Relaxed structures from a DFT study of the reaction Si-C + HF → Si-F + H-C of one molecule with one Si-C bond in hydrogenated amorphous silicon carbonitride (SiCN:H) with 39% H (modelled as Si36N22C28H54)

They can include metastable forms, forms that only their symmetry keeps from distorting, and reference structures, such as a clean host or a free molecule. Many lattices were held, and may come from another functional. Learned potentials proposed many of the starting structures, and made any amorphous part.

A cell of the film with the gas or its products, at a minimum along the reaction's path (28 C, 1 F, 55 H, 22 N and 36 Si atoms), relaxed in r2SCAN+rVV10:
142
Lattice="11.5693 0.2679 -0.4327 0.2692 11.4984 0.0281 -0.4302 0.0328 11.6362" pbc="T T T"
C 7.846 11.031 0.11
H 8.212 3.405 0.232
Si 8.764 0.997 0.285
C 5.34 6.949 0.321
N 4.916 3.042 0.378
H 0.343 3.507 0.546
H 0.448 5.415 0.587
H 11.368 8.513 0.702
H 3.526 9.794 0.695
C 0.138 2.461 0.76
H 8.27 9.272 0.771
C 7.956 2.608 0.949
Si 3.37 3.73 0.935
H 10.975 2.75 1.133
Si 3.641 6.839 1.069
H 6.12 6.907 1.087
F 8.537 8.431 1.147
C 0.691 8.884 1.105
H 4.759 10.872 1.054
C 5.02 0.31 1.222
Si 1.722 1.558 1.175
Si 0.311 10.71 1.177
C 10.119 0.321 1.53
Si 6.234 3.124 1.538
Si 6.93 11.079 1.834
N 1.741 11.47 1.828
H 10.647 1.228 1.856
H 8.538 2.861 1.854
H 6.413 4.553 1.914
C 3.32 5.245 1.954
C 2.861 2.453 2.257
H 4.017 8.966 2.3
H 11.511 6.915 2.411
C 3.423 8.062 2.484
Si 4.268 1.293 2.593
H 4.235 5.092 2.554
Si 1.607 8.475 2.693
N 6.227 9.829 2.852
N 7.751 0.415 2.953
N 5.676 2.26 2.963
H 6.805 9.016 3.07
Si 9.647 11.295 3.22
H 9.588 9.816 3.308
Si 2.069 5.513 3.418
C 0.862 6.924 3.367
Si 2.071 11.36 3.508
H 5.585 6.788 3.664
N 1.411 9.806 3.802
C 3.606 0.117 3.9
Si 2.043 2.686 3.896
N 1.095 4.136 3.896
Si 6.83 1.478 3.988
Si 4.25 7.35 4.034
N 0.996 1.29 4.125
H 7.294 3.657 4.245
Si 5.295 10.407 4.246
H 0.594 7.056 4.425
N 7.681 2.803 4.646
N 3.288 5.944 4.641
H 10.718 5.743 4.669
H 1.11 9.524 4.722
N 10.506 11.749 4.781
Si 11.335 1.607 4.89
N 10.456 3.108 4.903
H 5.402 4.444 4.972
C 5.868 0.414 5.157
Si -0.065 4.24 5.232
H 9.537 8.666 5.207
C 4.693 8.83 5.171
C 3.183 2.803 5.432
Si 4.119 1.097 5.457
Si 4.016 4.565 5.494
H 8.553 5.62 5.572
Si 8.918 3.154 5.781
H 3.811 9.124 5.759
H 5.454 8.489 5.891
H 8.337 9.735 5.955
H 6.473 0.252 6.056
C 9.343 9.313 6.069
H 1.526 10.163 6.215
Si 10.642 10.644 6.211
H 0.791 8.541 6.306
C 8.635 4.894 6.388
N 0.892 4.234 6.68
C 0.787 9.548 6.749
N 0.699 1.471 6.79
H 1.443 5.084 6.815
N 3.774 0.32 6.947
Si 1.863 2.804 6.866
H 7.696 4.921 6.953
H 9.351 8.684 6.966
H 4.438 10.878 6.997
H 9.439 5.225 7.056
N 8.487 2.106 7.157
N 4.019 4.972 7.173
H 7.525 2.447 7.304
H 4.127 5.947 7.434
C 10.606 11.516 7.899
H 5.457 2.944 7.981
H 7.059 11.105 7.968
Si 0.299 0.862 8.343
H 2.879 8.68 8.304
Si 8.78 0.93 8.394
Si 4.271 3.767 8.385
Si 1.653 9.531 8.401
Si 3.262 0.813 8.497
C 2.773 2.646 8.48
H 0.693 6.101 8.719
N 7.72 11.337 8.703
H 11.21 5.032 8.784
C 2.024 11.292 8.89
H 9.264 8.65 9.1
H 10.816 6.713 9.232
H 5.548 1.155 9.331
Si 10.888 10.371 9.42
N 0.145 2.187 9.524
C 0.061 5.726 9.529
H 4.591 4.444 9.657
N 0.604 8.908 9.665
C 4.641 0.735 9.771
H 6.625 9.276 9.82
C 9.386 9.373 9.922
H 5.133 11.171 9.985
H 8.457 2.641 10.072
Si 1.741 2.718 10.051
Si 7.753 10.222 10.055
C 8.952 1.662 10.161
Si 10.754 1.846 10.434
H 3.549 9.484 10.643
Si 1.876 11.288 10.72
H 9.629 8.782 10.809
N 1.959 4.094 11.115
Si 1.013 5.556 11.108
C 0.012 11.305 11.08
Si 1.34 8.539 11.233
C 2.275 1.401 11.254
H 5.075 6.157 11.253
C 2.727 9.752 11.316
H 6.535 11.526 11.276
Si 4.112 1.428 11.431
N 1.978 6.951 11.438
H 5.035 7.922 11.409

A cell of the film with the gas or its products, at a minimum along the reaction's path (28 C, 1 F, 55 H, 22 N and 36 Si atoms), relaxed in r2SCAN+rVV10:
142
Lattice="11.5693 0.2679 -0.4327 0.2692 11.4984 0.0281 -0.4302 0.0328 11.6362" pbc="T T T"
H 7.019 11.133 -0.197
Si 4.603 1.228 -0.104
H 5.509 7.946 -0.067
H 8.461 10.195 0.018
Si 8.774 1.006 0.1
H 8.123 3.351 0.281
C 5.349 6.976 0.415
N 4.971 2.878 0.473
H 0.431 3.481 0.602
H 0.487 5.332 0.597
H 11.295 8.491 0.647
H 3.45 9.751 0.73
C 0.21 2.435 0.795
C 7.945 2.498 0.956
Si 3.448 3.642 0.999
Si 3.635 6.82 1.125
C 0.628 8.853 1.082
H 4.766 10.654 1.117
Si 1.761 1.494 1.211
H 11.038 2.722 1.16
H 6.102 6.87 1.203
Si 0.269 10.689 1.164
C 5.371 11.538 1.347
C 10.057 0.312 1.474
F 7.66 9.457 1.548
Si 6.268 2.958 1.649
H 10.574 1.231 1.785
H 8.6 2.702 1.823
N 1.712 11.412 1.847
C 3.378 5.192 1.984
H 6.418 4.381 2.062
C 2.928 2.346 2.3
Si 6.823 10.646 2.261
H 11.496 6.808 2.355
H 3.956 8.936 2.386
C 3.358 8.033 2.549
H 4.283 5.097 2.611
Si 4.292 1.112 2.666
Si 1.531 8.435 2.682
N 5.713 2.051 3.046
N 7.984 11.622 3.137
H 9.824 9.744 3.239
Si 9.687 11.217 3.196
C 0.833 6.849 3.319
N 5.975 9.623 3.324
Si 2.075 5.459 3.398
H 6.42 8.725 3.491
Si 1.998 11.31 3.54
N 1.125 4.077 3.848
N 1.299 9.761 3.797
Si 2.062 2.623 3.907
H 5.496 6.877 3.888
C 3.779 11.557 4.037
N 0.968 1.267 4.123
Si 6.83 1.252 4.102
Si 4.106 7.358 4.171
H 0.546 6.97 4.374
H 10.78 5.752 4.605
Si 5.058 10.315 4.581
N 10.228 0.26 4.743
H 6.972 3.307 4.73
N 3.211 5.895 4.687
H 0.994 9.471 4.713
N 7.681 2.565 4.786
N 10.464 3.14 4.781
Si 11.315 1.627 4.881
H 5.354 4.42 4.895
H 8.401 5.598 4.982
H 9.359 8.924 5.041
Si -0.032 4.235 5.166
C 5.776 0.315 5.292
C 4.352 8.768 5.447
Si 4.074 1.094 5.527
C 3.171 2.788 5.462
Si 3.996 4.532 5.502
Si 8.961 3.259 5.688
C 8.5 5.051 5.925
H 3.412 8.996 5.961
C 9.381 9.317 6.062
H 5.048 8.39 6.214
H 1.546 10.168 6.209
Si 10.659 10.67 6.209
H 6.628 11.654 6.23
H 0.798 8.554 6.306
H 8.378 9.673 6.319
H 7.532 5.083 6.442
H 9.224 5.588 6.549
N 0.892 4.243 6.646
H 9.639 8.48 6.718
C 0.804 9.562 6.748
N 0.693 1.508 6.786
H 1.415 5.11 6.781
Si 1.865 2.821 6.887
N 3.758 0.313 7.018
H 4.483 10.901 7.088
N 4.093 4.933 7.177
N 9.031 2.625 7.309
H 4.193 5.907 7.444
H 9.535 3.318 7.871
C 10.657 11.578 7.874
H 6.673 0.688 7.973
H 5.5 2.877 7.966
N 7.82 11.688 8.143
Si 0.354 0.873 8.338
Si 8.939 1.205 8.293
H 2.868 8.648 8.331
Si 4.336 3.718 8.386
Si 1.657 9.519 8.407
C 2.809 2.639 8.505
Si 3.28 0.804 8.563
H 9.348 8.736 8.647
H 11.316 4.975 8.768
H 0.814 6.049 8.756
C 2.041 11.275 8.912
H 6.538 9.609 9.082
H 10.914 6.652 9.232
Si 10.87 10.394 9.35
Si 7.721 10.467 9.389
H 5.561 1.214 9.455
C 0.159 5.661 9.543
C 9.272 9.448 9.476
N 0.243 2.18 9.556
H 4.681 4.386 9.659
N 0.584 8.901 9.657
C 4.676 0.689 9.825
H 5.221 11.129 9.945
C 9.045 1.848 10.101
Si 1.834 2.68 10.103
H 8.639 2.871 10.074
Si 10.824 1.866 10.447
H 9.222 8.85 10.395
H 3.528 9.436 10.689
Si 1.859 11.245 10.734
Si 1.077 5.49 11.143
C 7.628 11.092 11.13
C -0.018 11.29 11.071
N 2.051 4.042 11.176
Si 1.303 8.502 11.23
C 2.328 1.317 11.302
H 5.093 6.225 11.304
C 2.687 9.705 11.339
N 1.978 6.923 11.482

A cell of the film after the reaction (28 C, 1 F, 55 H, 22 N and 36 Si atoms), relaxed in r2SCAN+rVV10:
142
Lattice="11.5693 0.2679 -0.4327 0.2692 11.4984 0.0281 -0.4302 0.0328 11.6362" pbc="T T T"
Si 4.617 1.243 -0.136
H 5.531 7.978 -0.046
H 8.4 10.191 0.046
Si 8.77 0.992 0.099
H 8.134 3.342 0.269
C 5.361 6.993 0.401
N 4.977 2.889 0.461
H 0.401 3.482 0.595
H 11.317 8.486 0.646
H 3.466 9.755 0.716
C 0.198 2.431 0.78
H 0.598 5.332 0.79
C 7.952 2.493 0.948
Si 3.455 3.65 0.992
Si 3.648 6.83 1.111
C 0.645 8.853 1.072
H 4.78 10.669 1.105
Si 1.764 1.504 1.192
H 11.036 2.701 1.153
H 6.112 6.853 1.187
Si 0.275 10.688 1.155
C 5.378 11.557 1.335
C 10.054 0.298 1.468
Si 6.276 2.967 1.637
F 7.667 9.479 1.585
H 10.567 1.22 1.775
H 8.605 2.698 1.815
N 1.71 11.426 1.837
H 6.434 4.39 2.045
C 3.391 5.204 1.977
C 2.925 2.36 2.288
Si 6.823 10.681 2.273
H 11.497 6.841 2.391
H 3.974 8.95 2.373
C 3.375 8.047 2.538
Si 4.292 1.13 2.65
H 4.297 5.111 2.602
Si 1.548 8.452 2.674
N 5.713 2.07 3.039
Si 9.684 11.228 3.203
N 7.984 11.657 3.154
C 0.849 6.875 3.33
H 9.8 9.755 3.277
Si 2.084 5.478 3.388
N 5.982 9.667 3.351
H 6.442 8.778 3.526
Si 1.998 11.331 3.528
N 1.122 4.102 3.836
N 1.306 9.779 3.786
Si 2.055 2.647 3.893
H 5.511 6.903 3.894
C 3.779 11.579 4.02
N 0.968 1.287 4.114
Si 6.826 1.292 4.116
Si 4.117 7.378 4.164
H 0.595 7 4.392
H 10.774 5.777 4.588
Si 5.052 10.348 4.603
N 10.24 0.28 4.739
N 3.222 5.915 4.677
H 1.002 9.484 4.701
N 7.678 2.603 4.799
N 10.465 3.164 4.776
H 6.968 3.344 4.759
Si 11.317 1.652 4.876
H 5.358 4.432 4.896
H 8.41 5.625 5.034
Si -0.035 4.262 5.154
H 9.648 8.68 5.191
C 5.754 0.377 5.316
C 3.156 2.821 5.449
C 4.344 8.789 5.447
Si 4.038 1.13 5.504
Si 3.998 4.553 5.497
Si 8.969 3.275 5.702
H 8.385 9.79 5.704
H 3.395 9.004 5.948
C 8.521 5.065 5.968
C 9.356 9.367 5.992
H 5.028 8.408 6.223
H 1.545 10.166 6.195
Si 10.674 10.681 6.195
H 6.207 0.351 6.306
H 0.805 8.549 6.297
H 7.562 5.093 6.501
N 0.891 4.281 6.638
H 9.256 5.59 6.59
H 1.44 5.139 6.738
C 0.807 9.557 6.738
N 0.685 1.536 6.782
Si 1.857 2.849 6.883
H 9.216 8.77 6.895
N 3.674 0.332 6.972
H 4.33 10.887 7.025
N 4.087 4.951 7.172
N 9.068 2.6 7.302
H 7.726 11.236 7.271
H 4.165 5.926 7.442
H 9.684 3.228 7.834
C 10.673 11.569 7.866
H 5.495 2.894 7.965
N 7.823 11.655 8.195
Si 0.361 0.876 8.328
Si 8.939 1.182 8.294
H 2.888 8.665 8.306
Si 4.335 3.736 8.383
Si 1.671 9.526 8.394
Si 3.278 0.82 8.542
C 2.802 2.658 8.497
H 0.448 5.435 8.801
H 9.395 8.625 8.803
C 2.046 11.281 8.902
H 6.597 9.54 9.078
H 10.992 6.808 9.297
Si 10.888 10.382 9.347
H 5.588 1.115 9.362
H 10.751 5.045 9.399
Si 7.752 10.421 9.425
N 0.237 2.181 9.548
N 0.606 8.895 9.642
C 9.313 9.408 9.566
H 4.665 4.413 9.656
C 4.679 0.682 9.792
C -0.066 5.572 9.757
H 5.159 11.107 9.934
C 9.033 1.816 10.09
Si 1.828 2.69 10.095
H 8.617 2.834 10.052
Si 10.82 1.855 10.434
H 9.303 8.884 10.53
H 3.539 9.442 10.674
Si 1.87 11.249 10.722
C 7.61 11.089 11.132
C -0.007 11.286 11.062
N 2.042 4.043 11.182
Si 1.057 5.481 11.227
Si 1.319 8.5 11.217
C 2.337 1.323 11.287
H 5.099 6.267 11.264
C 2.7 9.708 11.327
H 6.563 11.196 11.4
N 1.986 6.919 11.466

A cell of the film with the gas or its products, at a minimum along the reaction's path (28 C, 1 F, 55 H, 22 N and 36 Si atoms), relaxed in r2SCAN+rVV10:
142
Lattice="11.2505 -0.0813 -0.3651 -0.0861 11.3931 0.3412 -0.3669 0.3356 11.7494" pbc="T T T"
Si 7.042 0.351 -0.088
H 9.227 2.771 0.049
C 9.502 3.834 0.063
Si 10.966 7.997 0.128
H 3.56 0.817 0.202
H 6.029 1.376 0.285
H 0.16 5.841 0.304
Si 4.007 6.281 0.343
Si 2.525 8.641 0.353
Si 5.427 8.958 0.373
H 9.264 9.565 0.477
N 9.47 8.596 0.691
Si 8.153 7.467 0.934
N 0.992 9.233 0.863
N 2.617 7.064 1.034
H 9.598 4.144 1.104
N -0.015 6.441 1.111
N 3.915 9.389 1.164
H 6.035 5.142 1.28
C 6.613 8.31 1.646
C 5.177 5.667 1.717
H 8.848 11.129 1.709
C 7.767 11.266 1.841
H 9.656 6.169 2.049
Si 1.352 6.66 2.147
H 7.753 0.739 2.168
H 4.599 4.918 2.277
N 8.727 6.527 2.288
Si 0.93 9.519 2.556
H 9.334 9.314 2.804
Si 7.108 9.762 2.765
H -0.064 10.585 2.788
Si 5.744 7.065 2.853
Si 3.946 9.287 2.939
H 11.028 4.52 3.01
N 0.547 7.93 3.117
H 2.008 1.09 3.265
N 2.144 5.651 3.268
H 4.211 2.944 3.366
N 2.406 9.901 3.39
H 5.289 11.33 3.38
H 9.659 1.001 3.539
H 9.405 4.146 3.579
N 4.222 7.644 3.59
C 5.44 10.256 3.564
H 1.795 4.778 3.663
C 8.642 9.184 3.656
C 10.466 4.143 3.865
Si 8.595 7.319 3.858
H 10.755 3.102 4.03
N 6.911 6.956 4.161
C 1.88 0.882 4.332
H 5.345 2.018 4.379
C 4.48 2.694 4.401
Si 3.08 6.584 4.43
C 9.326 0.602 4.503
H 8.258 0.834 4.614
H 0.886 1.254 4.606
H 6.103 4.867 4.59
H 5.47 10.126 4.656
Si 0.332 7.958 4.83
Si 1.81 10.477 4.932
Si 9.533 10.15 4.952
H 6.528 6.909 5.099
C 10.037 6.944 5.117
H 9.857 1.145 5.293
Si 3.022 1.959 5.279
Si 5.004 4.241 5.335
C 0.099 9.797 5.335
Si 10.542 5.157 5.429
N 1.926 7.469 5.393
N 1.955 3.277 5.505
N 3.684 5.396 5.56
H 1.063 2.907 5.831
H 8.289 4.558 6.106
Si 2.346 4.613 6.475
C 9.28 4.459 6.572
H 7.928 9.246 6.578
C 9.01 9.46 6.623
C 2.449 9.977 6.617
H 9.478 3.391 6.743
N 0.782 5.253 6.705
H 5.045 10.685 6.727
N 3.568 1.341 6.85
H 6.431 2.928 6.774
Si 9.906 7.804 6.844
C 5.606 3.626 7.005
Si 2.14 8.07 6.99
H 6.787 6.018 7.082
Si 0.651 9.97 7.151
F 0.078 2.026 7.408
Si 3.746 10.989 7.403
H 0.699 5.916 7.479
H 8.922 0.541 7.591
H 4.277 7.44 7.641
H 0.092 1.131 7.725
Si 4.235 2.666 7.843
C 0.445 8.209 7.804
H 6.392 8.347 7.96
C 3.042 4.126 8.134
Si 6.368 4.973 8.074
Si 9.307 10.53 8.118
Si 9.264 5.252 8.245
N 9.039 7.001 8.156
C 3.335 7.409 8.21
H 6.422 11.138 8.447
H 2.15 3.777 8.682
C -0.062 10.654 8.761
H 10.555 4.968 8.946
N 6.052 8.554 8.899
H 6.054 1.742 9.023
H 8.01 3.401 9.099
C 7.836 4.488 9.124
Si 3.61 5.67 9.073
N 3.823 10.439 9.051
N 5.346 5.791 9.21
C 4.999 1.838 9.305
H 0.312 11.517 9.331
Si 0.466 8.914 9.525
Si 6.624 10.107 9.495
Si 3.524 8.734 9.558
C 8.436 9.753 9.561
Si 8.871 7.9 9.677
Si 5.941 7.223 10.027
H 4.973 2.539 10.15
N 10.543 8.107 10.188
Si 4.252 11.602 10.282
H 2.466 1.665 10.419
N 1.986 8.923 10.369
H 8.946 10.232 10.403
H 7.662 1.342 10.75
C 2.998 5.385 10.831
Si 7.756 5.05 10.904
H 1.9 5.373 10.878
C 7.649 6.965 10.9
C 2.879 0.801 10.963
H 3.328 4.354 11.032
C 4.531 7.926 10.999
C 5.732 10.699 11.075
H 10.109 4.252 11.322
H 1.978 11.483 11.446
H 6.512 4.54 11.541

A cell of the film with the gas or its products, at a minimum along the reaction's path (28 C, 1 F, 55 H, 22 N and 36 Si atoms), relaxed in r2SCAN+rVV10:
142
Lattice="11.2505 -0.0813 -0.3651 -0.0861 11.3931 0.3412 -0.3669 0.3356 11.7494" pbc="T T T"
Si 7.037 0.341 -0.068
H 9.255 2.763 0.038
C 9.533 3.825 0.048
Si 10.973 7.983 0.138
H 3.551 0.803 0.205
H 6.014 1.352 0.314
H 0.16 5.825 0.315
Si 4.016 6.265 0.355
Si 2.534 8.624 0.368
Si 5.434 8.944 0.387
H 9.266 9.542 0.453
N 9.478 8.585 0.709
Si 8.16 7.456 0.945
N 1 9.212 0.882
N 2.629 7.047 1.049
H 9.65 4.135 1.087
N -0.008 6.426 1.122
N 3.924 9.37 1.183
H 6.047 5.128 1.291
C 5.187 5.649 1.729
C 6.619 8.295 1.662
H 8.849 11.111 1.717
C 7.77 11.253 1.857
H 9.668 6.162 2.058
H 7.763 0.724 2.189
Si 1.362 6.64 2.155
H 4.61 4.897 2.286
N 8.736 6.514 2.3
Si 0.937 9.496 2.573
H 9.336 9.3 2.808
Si 7.114 9.748 2.78
H -0.056 10.561 2.804
Si 5.751 7.047 2.867
H 11.04 4.507 3.02
Si 3.954 9.265 2.956
N 0.564 7.903 3.136
H 2.024 1.061 3.276
N 2.152 5.625 3.276
H 4.214 2.928 3.377
N 2.414 9.871 3.408
H 5.292 11.308 3.403
H 9.723 0.998 3.567
H 9.409 4.118 3.557
N 4.226 7.62 3.613
C 5.447 10.233 3.585
H 1.808 4.746 3.658
C 8.651 9.173 3.666
C 10.464 4.122 3.863
Si 8.602 7.309 3.867
H 10.758 3.084 4.031
N 6.921 6.935 4.174
C 1.895 0.855 4.344
H 5.351 1.998 4.383
C 4.486 2.675 4.41
Si 3.08 6.556 4.443
C 9.389 0.594 4.529
H 0.899 1.224 4.614
H 6.098 4.862 4.599
H 8.332 0.861 4.661
H 5.479 10.101 4.676
Si 0.338 7.935 4.845
Si 1.821 10.45 4.947
Si 9.55 10.133 4.961
H 6.535 6.919 5.113
C 10.047 6.931 5.13
H 9.949 1.099 5.327
Si 3.038 1.929 5.293
Si 5.013 4.216 5.348
C 0.113 9.767 5.34
Si 10.499 5.142 5.421
N 1.909 7.392 5.436
N 1.959 3.243 5.528
N 3.682 5.365 5.573
H 1.063 2.861 5.827
H 8.226 4.699 6.078
C 9.2 4.49 6.545
Si 2.362 4.586 6.488
H 7.931 9.232 6.575
C 9.013 9.448 6.625
C 2.458 9.945 6.625
H 9.288 3.405 6.691
H 5.053 10.656 6.739
H 6.45 2.918 6.788
N 0.727 5.125 6.787
N 3.588 1.317 6.858
Si 9.911 7.801 6.861
C 5.618 3.608 7.016
Si 2.137 8.05 7.015
H 6.764 6.017 7.101
Si 0.651 9.957 7.162
Si 3.754 10.96 7.415
H 0.67 5.874 7.489
H 8.943 0.538 7.581
H 0.323 3.719 7.619
H 4.282 7.428 7.658
C 0.447 8.186 7.826
Si 4.251 2.643 7.854
F 0.13 2.808 7.947
H 6.423 8.331 7.979
C 3.06 4.111 8.148
Si 6.364 4.962 8.091
Si 9.334 10.531 8.111
Si 9.238 5.259 8.24
N 9.026 7.005 8.164
C 3.341 7.392 8.228
H 6.42 11.131 8.46
H 2.195 3.743 8.721
C -0.044 10.644 8.756
H 10.541 4.973 8.911
N 6.068 8.543 8.912
H 6.063 1.729 9.05
H 8.023 3.396 9.102
C 7.834 4.48 9.134
Si 3.619 5.658 9.092
N 3.832 10.418 9.063
N 5.352 5.778 9.234
H 0.275 11.61 9.158
C 5.004 1.821 9.322
Si 0.47 8.936 9.541
Si 6.636 10.1 9.505
Si 3.526 8.719 9.576
C 8.45 9.758 9.562
Si 8.878 7.905 9.688
Si 5.951 7.215 10.042
H 4.967 2.522 10.167
N 10.549 8.102 10.199
Si 4.255 11.583 10.295
H 2.457 1.632 10.413
N 1.994 8.908 10.388
H 8.965 10.245 10.397
H 7.651 1.347 10.776
C 3.002 5.367 10.846
Si 7.772 5.043 10.914
H 1.905 5.359 10.895
C 7.659 6.958 10.912
C 2.876 0.779 10.967
H 3.331 4.336 11.047
C 4.539 7.911 11.014
C 5.739 10.686 11.089
H 10.13 4.241 11.287
H 1.978 11.458 11.447
H 6.537 4.529 11.565

A cell of the film after the reaction (28 C, 1 F, 55 H, 22 N and 36 Si atoms), relaxed in r2SCAN+rVV10:
142
Lattice="11.2505 -0.0813 -0.3651 -0.0861 11.3931 0.3412 -0.3669 0.3356 11.7494" pbc="T T T"
Si 7.017 0.343 -0.139
H 9.186 2.759 0.031
C 9.482 3.817 0.038
Si 10.978 7.907 0.111
H 3.571 0.792 0.189
H 6.01 1.368 0.249
H 0.167 5.754 0.311
Si 4.036 6.255 0.341
Si 2.548 8.59 0.342
Si 5.435 8.944 0.346
H 9.356 9.543 0.532
N 9.504 8.554 0.691
N 0.998 9.153 0.82
Si 8.157 7.47 0.938
N 2.644 7.02 1.035
H 9.594 4.131 1.077
N 0.004 6.363 1.113
N 3.93 9.357 1.133
H 6.078 5.144 1.298
C 6.622 8.322 1.639
H 8.839 11.12 1.639
C 5.211 5.663 1.723
C 7.761 11.269 1.784
H 7.769 0.755 2.097
H 9.654 6.191 2.091
Si 1.374 6.616 2.136
H 4.637 4.913 2.286
N 8.725 6.555 2.319
Si 0.912 9.48 2.496
Si 7.103 9.791 2.747
H -0.076 10.563 2.658
H 9.331 9.364 2.833
Si 5.755 7.074 2.857
Si 3.961 9.271 2.893
H 11.025 4.658 3.004
H 2.249 1.115 3.136
N 0.562 7.89 3.078
N 2.165 5.636 3.284
N 2.412 9.88 3.273
H 5.258 11.345 3.32
H 9.7 1.07 3.416
H 4.186 3.032 3.353
C 5.426 10.276 3.528
H 9.414 4.261 3.584
N 4.224 7.645 3.592
H 1.816 4.766 3.683
C 8.628 9.245 3.681
C 10.477 4.268 3.862
Si 8.593 7.379 3.88
H 10.778 3.229 4.011
C 1.981 0.922 4.18
N 6.914 6.998 4.176
H 0.959 1.293 4.319
H 5.326 2.082 4.337
C 9.364 0.696 4.389
C 4.467 2.766 4.38
Si 3.067 6.6 4.445
H 8.291 0.908 4.478
H 6.079 4.946 4.612
H 5.452 10.167 4.621
Si 0.338 7.994 4.778
Si 1.884 10.512 4.778
Si 9.582 10.252 4.922
H 6.515 7.004 5.11
C 10.046 7.049 5.147
C 0.142 9.831 5.145
H 9.876 1.258 5.175
Si 3.023 1.991 5.244
Si 4.992 4.283 5.341
Si 10.538 5.259 5.442
N 1.897 7.483 5.399
N 1.917 3.276 5.524
N 3.654 5.412 5.587
H 1.016 2.893 5.812
H 8.285 4.599 6.07
C 9.272 4.518 6.547
Si 2.32 4.623 6.489
C 2.514 10.015 6.476
H 6.425 2.943 6.749
H 9.485 3.453 6.72
N 0.765 5.289 6.745
H 8.018 9.586 6.651
C 9.121 9.682 6.686
H 5.097 10.718 6.727
F 0.357 0.298 6.823
N 3.583 1.358 6.8
Si 9.91 7.979 6.859
Si 0.713 10.154 6.859
C 5.603 3.64 6.994
Si 2.125 8.163 6.974
H 6.768 6.04 7.062
Si 3.769 11.008 7.349
H 0.654 5.756 7.646
H 4.211 7.403 7.593
H 8.922 0.658 7.776
Si 4.232 2.67 7.819
C 0.431 8.593 7.814
H 6.316 8.339 7.926
C 3.027 4.118 8.132
Si 6.359 4.989 8.052
N 9.039 7.081 8.107
Si 9.246 5.333 8.206
C 3.285 7.408 8.189
Si 9.361 10.667 8.316
H 6.399 11.121 8.416
H 2.154 3.752 8.699
H 10.542 5.049 8.903
N 5.977 8.542 8.868
H 6.027 1.716 9.001
H 8.048 3.451 9.04
N 3.78 10.438 9
C 7.842 4.532 9.093
Si 3.592 5.668 9.066
N 5.328 5.79 9.186
C 4.971 1.824 9.279
H 0.491 11.513 9.275
Si 3.53 8.72 9.534
Si 6.575 10.087 9.461
Si 0.449 9.039 9.638
C 8.366 9.73 9.581
C -0.241 10.782 9.624
Si 8.87 7.908 9.674
Si 5.932 7.214 10.01
H 4.95 2.523 10.125
N 10.545 8.007 10.174
Si 4.21 11.588 10.249
H 10.748 10.994 10.285
H 2.425 1.645 10.432
N 2.015 8.885 10.374
H 8.768 10.162 10.499
H 7.631 1.334 10.694
C 3.019 5.356 10.833
Si 7.748 5.053 10.881
H 1.924 5.323 10.913
C 7.642 6.964 10.888
C 2.857 0.781 10.959
H 3.377 4.33 11.007
C 4.537 7.903 10.989
C 5.695 10.691 11.037
H 10.087 4.214 11.289
H 6.497 4.534 11.499
H 1.964 11.46 11.461
